Relaxed structures from a DFT study of gaseous CH2FI; name: fluoroiodomethane

They can include metastable forms and fragments. An ion may have rearranged or come apart. Learned potentials proposed many of the starting structures.

The neutral form of CH2FI (1 C, 1 F, 2 H and 1 I atoms, singlet), relaxed in ωB97X-D3(BJ):
5
pbc="F F F"
C -0.173 -0.015 0.11
H -0.68 -0.972 0.007
H -0.85 0.828 -0.01
F 0.426 0.053 1.335
I 1.277 0.105 -1.442

The cation of CH2FI (1 C, 1 F, 2 H and 1 I atoms, charge +1, doublet), relaxed in ωB97X-D3(BJ):
5
pbc="F F F"
C -0.213 -0.016 0.143
H -0.671 -0.98 -0.096
H -0.823 0.852 -0.124
F 0.263 0.043 1.372
I 1.444 0.1 -1.294

The anion of CH2FI (1 C, 1 F, 2 H and 1 I atoms, charge -1, doublet), relaxed in ωB97X-D3(BJ):
5
pbc="F F F"
C -0.428 0.2 0.534
H 0.035 -0.775 0.612
H -0.21 0.882 -0.278
F -1.696 0.269 1.017
I 2.298 -0.576 -1.885
